Relaxed structures from a DFT study of these cases:
- B on Si's site with added H near the interface of HfO2/SiO2 on Si0.75Ge0.25(001) strained to Si
- B on Si's site near the interface of HfO2/SiO2 on Si0.75Ge0.25(001) strained to Si

They can include metastable forms and reference structures, such as a clean host or a free molecule. Learned potentials proposed many of the starting structures, and made any amorphous part.

A periodic cell (BGe22H5Hf33O130Si99), relaxed in r2SCAN:
290
Lattice="10.8885 0 0 0 10.8885 0 1.0626 -0.3853 38.1647" pbc="T T T"
O 2.847 2.759 0.088
O 8.314 8.132 0.136
Si 4.054 3.856 0.232
Si 9.479 9.267 0.209
Si 1.596 1.745 0.333
Si 2 7.054 0.3
Si 4.071 9.387 0.291
Si 7.207 6.977 0.408
Si 7.503 1.799 0.496
Si 9.142 3.569 0.495
Si 0.245 8.133 1.511
Si 8.516 0.047 1.643
Ge 2.826 0.053 1.552
Si 5.679 2.768 1.625
Si 3.074 5.501 1.644
Ge 5.589 8.175 1.637
Ge 8.302 5.386 1.742
Ge 0.068 2.75 1.77
Si 4.292 1.366 2.953
Ge 1.561 4.204 3.002
Si 9.807 6.784 2.973
Si 1.52 9.518 2.982
Ge 7.021 9.608 2.977
Si 6.92 4.088 3.15
Si 4.337 6.8 3.118
Si 9.768 1.29 3.182
Si 5.613 0.028 4.386
Ge 2.928 2.729 4.37
Si 8.352 2.708 4.442
Si 0.205 5.499 4.44
Si 2.913 8.192 4.378
Ge 8.401 8.155 4.359
Si 5.652 5.471 4.528
Si 0.257 10.841 4.481
Si 1.583 1.364 5.823
Si 6.974 1.361 5.76
Si 4.258 4.099 5.792
Si 9.749 4.089 5.794
Si 1.563 6.849 5.762
Si 7.04 6.832 5.843
Si 4.288 9.529 5.786
Si 9.736 9.519 5.784
Ge 8.349 -0.002 7.149
Si 2.965 0.029 7.171
Si 0.21 2.727 7.198
Ge 5.609 2.71 7.151
Ge 2.904 5.476 7.165
Si 8.42 5.47 7.172
Ge 11.065 8.143 7.174
Si 5.656 8.185 7.208
Ge 7.032 4.091 8.533
Ge 1.569 9.554 8.547
Si 4.305 1.343 8.59
Si 9.716 1.363 8.552
Si 1.568 4.106 8.578
Si 4.313 6.777 8.576
Si 9.723 6.798 8.608
Si 7.003 9.551 8.596
Si 11.027 -0.009 9.911
Si 2.967 2.76 9.92
Si 5.713 0.066 9.989
Ge 8.317 2.659 10.001
Si 5.659 5.414 9.956
Si 11.085 5.436 9.958
Ge 2.977 8.176 9.964
Si 8.348 8.179 9.955
Si 1.542 1.381 11.135
Si 4.637 3.752 11.325
Si 9.668 4.118 11.277
Si 6.971 6.817 11.298
Si 1.505 6.862 11.309
Si 4.36 9.585 11.292
Si 9.647 9.58 11.356
Si 6.875 1.46 11.548
H 3.872 4.975 12.143
Ge 2.975 0.149 12.525
Ge 11.029 2.662 12.522
B 5.678 2.697 12.736
Ge 8.274 5.43 12.703
Ge 5.663 8.205 12.744
Si 11.051 8.224 12.68
Si 8.296 0.011 12.818
Si 2.754 5.755 12.948
Si 4.423 1.502 13.905
Ge 1.497 4.044 13.929
Si 1.641 9.618 13.865
Si 6.807 3.946 13.989
Si 9.703 6.848 14.04
Si 9.761 1.338 14.079
Si 4.242 7.012 14.281
Ge 7.012 9.524 14.369
Si 2.73 2.511 15.184
Si 10.814 5.199 15.225
Si 0.569 0.207 15.287
Si 8.584 2.965 15.261
Si 5.06 10.57 15.329
Si 5.817 5.664 15.397
Si 3.272 8.896 15.378
Si 8.214 7.782 15.608
O 1.694 1.336 15.666
O 9.645 4.144 15.744
O 7.09 6.615 15.796
H 0.688 5.785 16.346
O 8.088 2.198 16.622
O 3.101 3.289 16.562
H 5.308 0.124 16.733
O 11.188 10.316 16.714
O 5.131 5.352 16.848
O 2.487 8.741 16.841
O 8.841 8.014 17.116
Si 1.249 9.402 17.683
Si 7.845 2.692 18.143
Si 2.593 3.366 18.097
O 6.457 3.522 18.114
O 1.062 3.954 18.192
O 10.028 5.89 18.182
Si 5.303 4.638 18.277
Si 9.767 7.479 18.348
O 11.189 8.252 18.316
O 9.229 3.433 18.608
O 2.672 1.887 18.722
O 3.807 4.217 18.787
Si 10.5 4.454 18.794
O 1.899 10.263 18.888
O 7.478 1.456 19.095
O 5.924 5.586 19.44
Si 2.048 0.772 19.695
O 9.007 7.741 19.787
O 0.559 1.321 20.068
O 6.672 10.056 20.14
Si 7.537 0.533 20.405
O 10.73 4.67 20.369
O 9.132 0.246 20.613
Si 6.383 5.185 20.947
O 2.924 0.585 21.035
Si 10.385 1.037 21.227
O 7.831 4.528 21.212
Si 9.197 7.986 21.383
Hf 5.999 8.789 21.469
O 5.284 4.152 21.586
O 6.384 6.653 21.663
O 7.068 1.209 21.79
O 3.251 5.752 21.821
O 10.366 8.947 21.751
Hf 9.713 4.457 21.982
O 4.147 8.224 22.043
O 10.014 2.41 22.082
O 9.322 6.57 22.228
O 7.857 8.562 22.214
O 2.85 3.139 22.327
Si 3.89 4.36 22.348
O 1.548 7.689 22.311
O 11.049 0.278 22.499
Si 3.012 7.178 22.529
O 5.395 10.268 22.731
Hf 3.142 1.03 22.947
O 11.29 4.809 23.299
Hf 0.693 9.228 23.285
O 2.586 9.949 23.446
Hf 7.58 6.627 23.487
Hf 6.576 0.845 23.683
O 4.9 1.951 23.737
O 1.587 1.81 23.896
O 3.841 4.594 24.006
O 6.468 5 23.976
Hf 10.432 1.534 24.124
O 8.857 4.855 24.104
O 8.403 1.969 24.168
O 3.345 7.2 24.205
O 5.88 7.607 24.196
Hf 1.845 3.825 24.328
Hf 4.438 9.187 24.281
O 11.46 7.82 24.819
Hf 10.427 6.023 24.889
O 8.728 7.441 24.942
O 10.636 10.592 24.894
O 6.219 10.142 25.045
Hf 5.039 5.916 25.142
O 3.713 0.331 25.216
Hf 7.499 3.597 25.17
O 10.996 3.071 25.417
O 1.378 5.474 25.622
O 6.575 1.664 25.701
Hf 4.539 2.19 25.878
O 2.714 3.005 26.055
O 5.585 4.004 26.088
Hf 2.154 7.309 26.167
O 3.714 8.765 26.185
O 6.698 6.264 26.481
O 3.757 6.015 26.666
O 8.602 9.759 26.677
O 9.787 5.985 26.765
Hf 6.818 -0.254 26.91
Hf 8.297 7.576 26.939
Hf 10.52 10.41 26.947
O 1.454 0.767 27.007
O 1.279 9.111 27.027
O 7.994 3.747 27.063
Hf 3.019 10.465 27.062
O 9.922 1.443 27.187
Hf 0.938 2.707 27.313
O 4.688 0.882 27.51
O 6.491 8.809 27.713
Hf 6.508 4.906 28.049
O 1.941 6.893 28.228
O 9.972 7.935 28.176
O 7.264 1.123 28.345
O 10.387 3.903 28.359
Hf 8.875 2.484 28.534
O 2.239 3.78 28.476
O 4.903 3.659 28.612
Hf 3.377 5.462 28.65
O 8.022 6.162 28.705
Hf 9.954 5.845 28.907
O 5.222 6.379 29.005
O 2.77 9.71 29.024
O 10.618 10.324 29.032
Hf 0.832 8.501 29.135
Hf 5.596 1.869 29.36
O 0.921 1.858 29.506
Hf 5.764 8.319 29.545
O 7.297 3.458 29.56
O 5.408 10.475 29.818
O 3.726 1.497 30.053
O 11.065 6.927 30.272
O 9.274 1.868 30.429
Hf 2.354 2.959 30.357
O 2.901 5.103 30.537
O 7.38 8.195 30.524
Hf 10.897 0.479 30.742
Hf 3.604 10.352 30.677
O 9.535 4.654 30.894
O 4.401 8.459 31.046
O 0.917 9.35 31.045
O 5.849 2.493 31.396
Hf 7.926 3.231 31.551
O 1.944 0.846 31.758
O 1.053 3.676 31.811
Si 10.573 4.492 32.113
Si 7.707 8.394 32.094
O 3.5 3.37 32.227
O 7.07 4.917 32.228
Hf 11.16 7.858 32.299
O 9.879 0.082 32.434
O 2.388 7.202 32.418
O 9.167 7.832 32.361
O 7.459 9.941 32.468
Hf 2.51 5.173 32.615
Si 4.83 2.59 32.671
O 7.804 1.695 32.787
O 11.23 5.802 32.779
O 6.496 7.579 32.91
O 3.209 9.826 32.858
O 4.258 1.107 33.042
Si 8.405 0.235 33.079
Si 2.745 0.465 33.147
O 4.719 5.932 33.094
Hf 4.05 7.94 33.117
O 9.752 3.574 33.212
Si 6.369 5.926 33.242
O 5.436 3.31 34.005
O 11.192 8.709 34.093
O 1.92 0.771 34.464
O 2.435 5.176 34.578
O 8.261 0.05 34.703
O 7.179 5.826 34.657
Si 9.973 3.421 34.874
O 3.412 7.589 34.975
O 11.501 2.873 35.213
O 8.782 2.492 35.416
O 9.632 4.9 35.417
O 9.253 7.456 35.4
O 3.482 2.532 35.485
Si 5.11 2.784 35.532
Si 10.753 8.123 35.523
Si 1.95 1.951 35.586
Si 8.482 6.046 35.614
Si 2.434 6.427 35.6
Si 7.8 1.224 35.712
O 6.187 1.549 35.662
O 11.815 6.958 35.881
O 5.446 3.773 36.789
O 10.813 9.194 36.776
O 1.855 1.26 37.049
O 2.842 5.853 37.07
O 7.869 5.968 37.117
O 8.117 0.761 37.219
H 10.701 3.621 37.342
H 5.786 9.576 37.25
O 4.018 7.905 37.978

A periodic cell (BGe22H5Hf33O130Si99), relaxed in HSE06:
290
Lattice="10.8885 0 0 0 10.8885 0 1.0626 -0.3853 38.1647" pbc="T T T"
O 2.835 2.767 0.115
Si 4.041 3.86 0.244
O 8.306 8.141 0.162
Si 9.473 9.271 0.22
Si 1.591 1.746 0.348
Si 1.993 7.068 0.307
Si 4.059 9.399 0.302
Si 7.199 6.988 0.419
Si 7.489 1.804 0.516
Si 9.123 3.568 0.517
Si 0.238 8.141 1.519
Ge 2.819 0.062 1.57
Si 5.664 2.779 1.636
Si 3.062 5.512 1.649
Ge 5.577 8.185 1.647
Si 8.507 0.051 1.652
Ge 0.055 2.753 1.78
Ge 8.291 5.394 1.756
Si 4.283 1.382 2.963
Ge 1.545 4.218 3.005
Si 9.799 6.795 2.978
Si 1.507 9.527 2.99
Ge 7.008 9.619 2.986
Si 4.324 6.809 3.125
Si 9.755 1.294 3.192
Si 6.9 4.1 3.157
Si 5.604 0.049 4.388
Ge 2.912 2.743 4.373
Si 8.332 2.717 4.437
Si 0.188 5.51 4.445
Si 2.902 8.207 4.38
Ge 8.391 8.163 4.363
Si 0.246 -0.041 4.489
Si 5.638 5.484 4.535
Si 1.568 1.375 5.826
Si 6.967 1.371 5.766
Si 4.246 4.11 5.793
Si 9.716 4.102 5.786
Si 7.027 6.844 5.848
Si 1.553 6.861 5.757
Si 9.727 9.525 5.788
Si 4.273 9.559 5.779
Ge 8.345 0.008 7.155
Si 2.957 0.051 7.179
Ge 5.599 2.722 7.15
Si 11.057 2.731 7.174
Ge 2.892 5.489 7.16
Si 8.396 5.475 7.183
Si 5.651 8.228 7.185
Ge 11.057 8.151 7.175
Si 1.506 4.121 8.532
Si 4.294 6.845 8.534
Ge 1.554 9.576 8.545
Si 4.3 1.367 8.6
Si 9.698 1.38 8.564
Ge 7.001 4.101 8.552
Si 9.707 6.808 8.603
Si 6.992 9.57 8.602
Si 11.022 0.006 9.917
Si 2.894 2.772 9.859
Si 11.072 5.45 9.948
Si 5.654 5.513 9.906
Si 8.35 8.191 9.95
Si 5.702 0.078 10.002
Ge 8.301 2.673 10.02
Ge 2.952 8.191 9.96
Si 1.547 1.383 11.146
Si 4.148 4.273 11.2
Si 9.684 4.112 11.279
Si 1.533 6.821 11.309
Si 6.988 6.83 11.301
Si 4.369 9.571 11.289
Si 9.675 9.558 11.354
Si 6.912 1.417 11.573
H 4.986 3.274 12.195
Ge 3.005 0.145 12.527
Ge 11.043 2.656 12.534
Ge 8.284 5.414 12.7
Si 2.929 5.577 12.734
Ge 5.68 8.195 12.744
Si 11.078 8.187 12.666
Si 8.329 -0.028 12.824
B 5.836 2.532 12.943
Si 1.668 9.584 13.843
Ge 1.564 4.042 13.884
Si 4.45 1.409 14.001
Si 9.729 6.817 14.038
Si 9.792 1.302 14.073
Si 6.889 3.926 14.062
Si 4.261 6.908 14.194
Ge 7.04 9.488 14.365
Si 2.738 2.489 15.184
Si 10.89 5.183 15.203
Si 0.601 0.171 15.268
Si 8.674 2.94 15.285
Si 3.278 8.781 15.334
Si 5.847 5.648 15.397
Si 5.065 10.443 15.361
O 1.699 1.317 15.649
Si 8.244 7.759 15.605
O 9.753 4.102 15.739
O 7.107 6.61 15.797
H 0.744 5.789 16.326
O 8.158 2.182 16.64
O 3.081 3.283 16.558
O 11.226 10.278 16.69
H 5.296 -0.034 16.776
O 5.144 5.352 16.843
O 2.493 8.665 16.803
O 8.869 8.005 17.109
Si 1.288 9.367 17.656
Si 7.873 2.693 18.144
Si 2.601 3.358 18.096
O 6.483 3.516 18.073
O 1.081 3.961 18.214
O 10.062 5.893 18.174
Si 5.324 4.621 18.262
Si 9.793 7.479 18.343
O 11.213 8.25 18.319
O 9.241 3.451 18.617
O 2.67 1.881 18.72
O 3.834 4.192 18.771
Si 10.518 4.463 18.799
O 1.961 10.243 18.839
O 7.492 1.471 19.106
O 5.942 5.555 19.435
Si 2.062 0.742 19.67
O 9.037 7.738 19.782
O 0.561 1.251 20.044
O 6.669 10.061 20.129
Si 7.538 0.53 20.403
O 10.728 4.679 20.373
O 9.128 0.234 20.616
O 2.928 0.575 21.017
Si 6.379 5.175 20.95
Si 10.392 1.013 21.215
O 7.82 4.523 21.235
Si 9.202 7.972 21.379
Hf 5.998 8.783 21.45
O 5.274 4.154 21.59
O 6.372 6.645 21.654
O 7.068 1.199 21.787
O 3.246 5.754 21.83
O 10.357 8.932 21.782
Hf 9.71 4.446 21.98
O 4.154 8.221 22.043
O 10.03 2.395 22.059
O 9.317 6.556 22.221
O 7.852 8.539 22.191
O 2.85 3.143 22.329
O 1.559 7.7 22.312
Si 3.885 4.364 22.352
O 11.054 0.268 22.494
Si 3.018 7.183 22.533
O 5.421 10.244 22.733
Hf 3.131 1.031 22.927
O 11.273 4.793 23.307
Hf 0.702 9.228 23.292
O 2.599 9.954 23.441
Hf 7.575 6.62 23.478
Hf 6.578 0.839 23.677
O 4.887 1.924 23.728
O 1.585 1.815 23.88
O 3.84 4.593 24.007
O 6.467 4.998 23.987
Hf 10.436 1.536 24.108
O 8.851 4.854 24.102
O 8.404 1.974 24.162
O 3.349 7.204 24.205
O 5.88 7.596 24.203
Hf 1.842 3.824 24.334
Hf 4.446 9.185 24.284
O 11.459 7.821 24.822
Hf 10.421 6.024 24.885
O 8.723 7.427 24.937
O 10.641 10.606 24.895
O 6.218 10.147 25.052
O 3.71 0.324 25.231
Hf 7.496 3.598 25.176
Hf 5.039 5.909 25.151
O 11.002 3.055 25.419
O 1.372 5.476 25.613
O 6.57 1.67 25.682
Hf 4.533 2.179 25.863
O 2.711 3 26.052
O 5.582 3.999 26.094
Hf 2.154 7.308 26.171
O 3.706 8.766 26.184
O 6.694 6.262 26.491
O 3.751 6.017 26.669
O 8.609 9.757 26.678
O 9.784 5.988 26.763
Hf 6.827 -0.253 26.911
Hf 8.3 7.57 26.938
Hf 10.528 10.419 26.949
O 1.457 0.765 27.021
O 1.28 9.112 27.034
O 7.982 3.745 27.072
Hf 3.02 10.461 27.071
O 9.929 1.447 27.206
Hf 0.936 2.702 27.319
O 4.69 0.894 27.509
O 6.504 8.818 27.723
Hf 6.508 4.91 28.058
O 1.937 6.89 28.227
O 9.975 7.923 28.178
O 7.258 1.132 28.34
O 10.384 3.905 28.361
Hf 8.871 2.489 28.541
O 2.24 3.774 28.481
O 4.906 3.675 28.634
Hf 3.377 5.459 28.654
O 8.025 6.164 28.705
Hf 9.957 5.85 28.904
O 5.215 6.391 29.008
O 2.772 9.706 29.035
O 10.621 10.318 29.03
Hf 0.83 8.501 29.137
Hf 5.592 1.873 29.362
O 0.918 1.859 29.524
O 7.296 3.455 29.571
Hf 5.767 8.328 29.552
O 5.401 10.478 29.812
O 3.728 1.5 30.061
O 11.061 6.928 30.273
O 9.263 1.858 30.429
Hf 2.353 2.962 30.365
O 2.89 5.097 30.538
O 7.377 8.211 30.538
Hf 10.89 0.474 30.744
Hf 3.606 10.358 30.685
O 9.542 4.634 30.919
O 0.902 9.347 31.045
O 4.414 8.476 31.06
O 5.854 2.484 31.408
Hf 7.927 3.229 31.56
O 1.945 0.835 31.765
O 1.064 3.675 31.829
Si 10.583 4.482 32.133
Si 7.714 8.4 32.104
O 3.511 3.379 32.223
O 7.074 4.91 32.25
Hf 11.161 7.854 32.304
O 9.88 0.087 32.441
O 2.399 7.204 32.423
O 9.172 7.837 32.36
O 7.468 9.942 32.491
Hf 2.517 5.177 32.62
Si 4.829 2.589 32.676
O 7.817 1.697 32.799
O 11.242 5.801 32.776
O 6.51 7.58 32.918
O 3.214 9.831 32.864
O 4.249 1.111 33.045
Si 8.414 0.239 33.093
O 4.734 5.944 33.107
Hf 4.058 7.944 33.125
Si 2.742 0.464 33.154
O 9.777 3.575 33.244
Si 6.382 5.931 33.255
O 5.425 3.3 34.017
O 11.185 8.701 34.1
O 1.92 0.775 34.47
O 2.443 5.194 34.582
O 8.267 0.057 34.716
O 7.188 5.835 34.669
Si 9.985 3.42 34.902
O 3.422 7.6 34.982
O 11.509 2.872 35.248
O 8.797 2.486 35.435
O 9.628 4.894 35.445
O 9.264 7.448 35.417
O 3.485 2.516 35.503
Si 5.109 2.776 35.544
Si 10.758 8.123 35.534
Si 1.954 1.941 35.604
Si 8.486 6.047 35.632
Si 2.446 6.441 35.604
Si 7.807 1.228 35.726
O 6.196 1.554 35.669
O 11.83 6.971 35.89
O 5.438 3.761 36.803
O 10.81 9.19 36.789
O 1.864 1.244 37.061
O 2.848 5.871 37.076
O 7.866 5.981 37.129
O 8.109 0.773 37.236
H 5.773 9.589 37.262
H 10.674 3.615 37.36
O 4.001 7.925 37.996

A periodic cell (BGe22H5Hf33O130Si99, charge -1, net moment 1 μB), relaxed in HSE06:
290
Lattice="10.8885 0 0 0 10.8885 0 1.0626 -0.3853 38.1647" pbc="T T T"
O 2.824 2.779 0.086
O 8.298 8.15 0.135
Si 4.028 3.872 0.242
Si 9.463 9.281 0.22
Si 1.585 1.757 0.349
Si 1.984 7.081 0.313
Si 4.051 9.407 0.303
Si 7.192 6.999 0.42
Si 7.479 1.815 0.521
Si 9.115 3.577 0.518
Si 0.228 8.155 1.519
Ge 2.813 0.073 1.57
Si 5.652 2.796 1.629
Ge 5.571 8.195 1.649
Si 8.497 0.06 1.653
Si 3.051 5.522 1.651
Ge 0.05 2.765 1.78
Ge 8.285 5.407 1.755
Si 4.275 1.402 2.96
Ge 1.538 4.228 3.013
Si 9.792 6.808 2.98
Si 1.498 9.539 2.992
Ge 7.001 9.629 2.991
Si 4.316 6.819 3.128
Si 9.747 1.304 3.191
Si 6.887 4.113 3.151
Si 5.598 0.073 4.383
Si 8.316 2.728 4.43
Ge 2.906 2.754 4.382
Si 0.18 5.523 4.448
Si 2.894 8.22 4.382
Ge 8.385 8.174 4.37
Si 0.238 -0.03 4.492
Si 5.63 5.495 4.539
Si 1.556 1.388 5.832
Si 6.962 1.384 5.774
Si 4.242 4.121 5.804
Si 9.693 4.115 5.776
Si 1.549 6.87 5.762
Si 9.722 9.536 5.797
Si 4.263 9.59 5.766
Si 7.016 6.859 5.853
Ge 8.342 0.019 7.166
Si 2.953 0.069 7.185
Ge 5.596 2.733 7.165
Si 11.033 2.749 7.162
Ge 2.886 5.501 7.17
Si 8.382 5.483 7.187
Ge 11.054 8.161 7.184
Si 5.639 8.263 7.166
Si 1.492 4.115 8.521
Si 4.303 6.875 8.513
Si 4.292 1.38 8.618
Si 9.695 1.394 8.575
Ge 6.994 4.116 8.572
Si 9.702 6.811 8.607
Ge 1.555 9.586 8.553
Si 6.983 9.581 8.609
Si 11.029 0.02 9.927
Si 2.886 2.806 9.852
Si 5.62 5.538 9.884
Si 11.074 5.452 9.947
Si 5.707 0.094 10.021
Ge 8.284 2.668 10.041
Ge 2.953 8.192 9.961
Si 8.342 8.193 9.953
Si 1.573 1.391 11.149
Si 4.124 4.311 11.147
Si 9.688 4.111 11.278
Si 1.532 6.823 11.312
Si 6.98 6.815 11.291
Si 4.37 9.574 11.293
Si 9.68 9.556 11.355
Si 6.92 1.406 11.625
H 5.083 3.202 12.298
Ge 3.029 0.157 12.55
Ge 11.056 2.656 12.534
Ge 8.274 5.396 12.702
Si 2.934 5.572 12.688
Ge 5.679 8.182 12.741
Si 11.076 8.188 12.658
Si 8.344 -0.04 12.826
B 5.876 2.485 13.004
Si 1.683 9.573 13.839
Ge 1.602 4.034 13.871
Si 4.51 1.378 14.044
Si 9.739 6.797 14.03
Si 9.807 1.297 14.072
Si 6.922 3.88 14.087
Si 4.262 6.87 14.177
Ge 7.046 9.472 14.362
Si 2.769 2.468 15.174
Si 10.929 5.174 15.194
Si 0.621 0.167 15.259
Si 8.718 2.948 15.296
Si 3.285 8.739 15.327
Si 5.869 5.622 15.379
Si 5.064 10.393 15.386
Si 8.25 7.742 15.59
O 1.711 1.316 15.661
O 9.819 4.085 15.781
O 7.11 6.601 15.811
H 0.774 5.807 16.311
O 3.091 3.277 16.555
O 8.203 2.179 16.658
O 11.241 10.276 16.691
H 5.301 -0.126 16.814
O 5.159 5.334 16.836
O 2.49 8.629 16.805
O 8.873 7.995 17.108
Si 1.297 9.354 17.643
Si 7.897 2.69 18.147
Si 2.618 3.351 18.086
O 6.504 3.51 18.099
O 1.1 3.956 18.231
Si 5.336 4.612 18.25
O 10.076 5.892 18.185
Si 9.799 7.478 18.333
O 11.213 8.257 18.336
O 2.682 1.876 18.725
O 9.255 3.449 18.655
O 3.851 4.178 18.774
Si 10.536 4.462 18.796
O 1.975 10.228 18.836
O 7.515 1.466 19.113
O 5.943 5.552 19.435
Si 2.069 0.729 19.653
O 9.041 7.73 19.785
O 0.566 1.236 20.038
O 6.676 10.058 20.134
Si 7.547 0.527 20.402
O 10.745 4.685 20.379
O 9.132 0.22 20.64
Si 6.376 5.168 20.943
O 2.927 0.568 21.014
Si 10.404 1.005 21.211
O 7.819 4.525 21.25
Si 9.204 7.963 21.377
Hf 6.001 8.771 21.438
O 5.274 4.147 21.593
O 6.363 6.635 21.658
O 7.069 1.197 21.787
O 3.246 5.751 21.832
O 10.347 8.929 21.802
Hf 9.716 4.442 21.965
O 10.039 2.387 22.058
O 4.157 8.219 22.057
O 9.324 6.551 22.228
O 7.848 8.523 22.189
O 2.844 3.141 22.328
Si 3.884 4.358 22.349
O 1.56 7.698 22.314
O 11.074 0.267 22.492
Si 3.018 7.179 22.535
O 5.433 10.23 22.73
Hf 3.124 1.027 22.915
O 11.271 4.788 23.31
Hf 0.704 9.227 23.293
O 2.604 9.951 23.444
Hf 7.573 6.606 23.469
Hf 6.577 0.833 23.669
O 4.883 1.912 23.721
O 1.587 1.814 23.886
O 3.839 4.585 24.007
O 6.465 4.988 23.991
Hf 10.438 1.535 24.1
O 8.849 4.848 24.109
O 8.406 1.968 24.162
O 3.346 7.195 24.208
O 5.88 7.584 24.209
Hf 1.841 3.821 24.334
Hf 4.45 9.177 24.277
O 11.458 7.819 24.824
Hf 10.418 6.022 24.88
O 8.717 7.422 24.934
O 10.638 10.605 24.893
O 6.217 10.142 25.051
O 3.709 0.32 25.238
Hf 7.498 3.592 25.174
Hf 5.038 5.902 25.151
O 11.001 3.05 25.419
O 1.369 5.474 25.613
O 6.568 1.665 25.678
Hf 4.53 2.173 25.856
O 2.71 2.999 26.054
O 5.581 3.994 26.099
Hf 2.153 7.305 26.169
O 3.704 8.762 26.181
O 6.69 6.26 26.494
O 3.749 6.012 26.67
O 8.607 9.755 26.676
O 9.782 5.989 26.76
Hf 6.826 -0.251 26.907
Hf 8.298 7.566 26.933
Hf 10.526 10.418 26.947
O 1.456 0.762 27.021
O 1.28 9.111 27.033
O 7.981 3.743 27.071
Hf 3.02 10.459 27.068
O 9.927 1.444 27.208
Hf 0.935 2.7 27.317
O 4.689 0.896 27.509
O 6.497 8.823 27.722
Hf 6.506 4.908 28.057
O 1.938 6.891 28.226
O 9.973 7.924 28.175
O 7.256 1.132 28.339
O 10.383 3.905 28.358
Hf 8.87 2.489 28.54
O 2.236 3.776 28.481
O 4.903 3.681 28.64
Hf 3.377 5.458 28.655
O 8.023 6.164 28.703
Hf 9.955 5.85 28.902
O 5.213 6.394 29.007
O 2.771 9.706 29.036
O 10.618 10.317 29.028
Hf 0.828 8.5 29.136
Hf 5.589 1.873 29.361
O 0.915 1.859 29.521
O 7.294 3.455 29.569
Hf 5.762 8.331 29.55
O 5.4 10.485 29.815
O 3.723 1.503 30.056
O 11.06 6.927 30.268
O 9.262 1.86 30.427
Hf 2.348 2.964 30.364
O 2.885 5.098 30.537
O 7.373 8.215 30.533
Hf 10.886 0.475 30.743
Hf 3.604 10.362 30.686
O 9.539 4.638 30.912
O 0.895 9.348 31.044
O 4.41 8.48 31.057
O 5.847 2.489 31.404
Hf 7.923 3.232 31.56
O 1.94 0.836 31.76
O 1.057 3.676 31.826
Si 10.577 4.485 32.129
Si 7.711 8.4 32.099
O 3.504 3.379 32.221
O 7.068 4.915 32.242
O 9.168 7.834 32.349
Hf 11.158 7.856 32.307
O 9.875 0.09 32.438
O 2.394 7.205 32.419
O 7.467 9.942 32.487
Hf 2.512 5.178 32.623
Si 4.824 2.591 32.674
O 7.809 1.695 32.786
O 11.238 5.802 32.772
O 6.505 7.581 32.911
O 3.207 9.832 32.86
O 4.244 1.109 33.031
Si 8.408 0.24 33.093
O 4.729 5.946 33.101
Hf 4.051 7.945 33.126
Si 2.736 0.466 33.151
O 9.764 3.579 33.235
Si 6.377 5.932 33.252
O 5.42 3.303 34.011
O 11.174 8.711 34.093
O 1.911 0.778 34.463
O 2.441 5.201 34.58
O 8.257 0.063 34.713
O 7.183 5.838 34.663
Si 9.975 3.425 34.899
O 3.415 7.605 34.975
O 11.502 2.875 35.23
O 8.784 2.492 35.417
O 9.621 4.901 35.432
O 9.255 7.454 35.4
O 3.476 2.522 35.481
Si 5.1 2.783 35.543
Si 10.747 8.132 35.532
Si 1.946 1.945 35.601
Si 8.479 6.054 35.632
Si 2.438 6.447 35.608
Si 7.797 1.234 35.728
O 6.186 1.558 35.66
O 11.819 6.974 35.869
O 5.428 3.774 36.792
O 10.804 9.198 36.781
O 1.857 1.251 37.054
O 2.836 5.883 37.076
O 7.859 5.99 37.124
O 8.106 0.784 37.232
H 5.762 9.595 37.258
H 10.655 3.612 37.351
O 3.995 7.932 37.985
